Relaxed surfaces of PtTi5B8 (P-6m2)

Miller indices refer to the conventional cell with roughly a = 3.0 Å, c = 16.7 Å. A slab's termination, or an adsorbate's site, needn't be the most stable one. Unless it was free, the lattice is the bulk crystal's, which may come from another functional.

A (0001) slab with Pt beyond the crystal's formula (8 B, 2 Pt and 5 Ti atoms), relaxed in r2SCAN:
15
Lattice="3.0114 0 0 -1.5057 2.6079 0 0 0 31.8216" pbc="T T F"
Pt 0 1.739 7.495
Ti 0 0 9.486
B 1.506 0.869 11.05
B 0 1.739 11.068
Ti 0 0 12.676
B 1.506 0.869 14.294
B 0 1.739 14.296
Ti 0 0 15.911
B 1.506 0.869 17.528
B 0 1.739 17.525
Ti 0 0 19.145
B 1.506 0.869 20.771
B 0 1.739 20.753
Ti 0 0 22.336
Pt 0 1.739 24.327

A (0001) slab (16 B, 2 Pt and 10 Ti atoms), relaxed in r2SCAN:
28
Lattice="3.0114 0 0 0 5.2159 0 0 0 31.8216" pbc="T T F"
Pt 1.506 4.227 7.613
Ti 1.506 2.657 9.492
Ti 0 5.199 9.487
B 1.506 0.876 11.041
B 0 1.746 11.048
B 0 3.486 11.069
B 1.506 4.354 11.083
Ti 0 0.013 12.681
Ti 1.506 2.611 12.678
B 1.506 0.877 14.295
B 0 1.747 14.297
B 0 3.485 14.295
B 1.506 4.354 14.297
Ti 0 0.008 15.911
Ti 1.506 2.616 15.911
B 1.506 0.878 17.527
B 0 1.746 17.525
B 0 3.485 17.527
B 1.506 4.355 17.525
Ti 0 0.003 19.143
Ti 1.506 2.62 19.14
B 0 1.746 20.739
B 1.506 0.878 20.752
B 0 3.484 20.78
B 1.506 4.354 20.774
Ti 0 0.049 22.33
Ti 1.506 2.591 22.335
Pt 0 1.619 24.209

A (0001) slab with Ti beyond the crystal's formula (8 B, 1 Pt and 6 Ti atoms), relaxed in r2SCAN:
15
Lattice="3.0114 0 0 -1.5057 2.6079 0 0 0 31.8216" pbc="T T F"
Ti 0 0 7.417
B 1.506 0.869 8.958
B 0 1.739 8.951
Ti 0 0 10.58
B 1.506 0.869 12.221
B 0 1.739 12.197
Ti 0 0 13.784
Pt 0 1.739 15.911
Ti 0 0 18.038
B 1.506 0.869 19.601
B 0 1.739 19.624
Ti 0 0 21.241
B 1.506 0.869 22.863
B 0 1.739 22.87
Ti 0 0 24.405
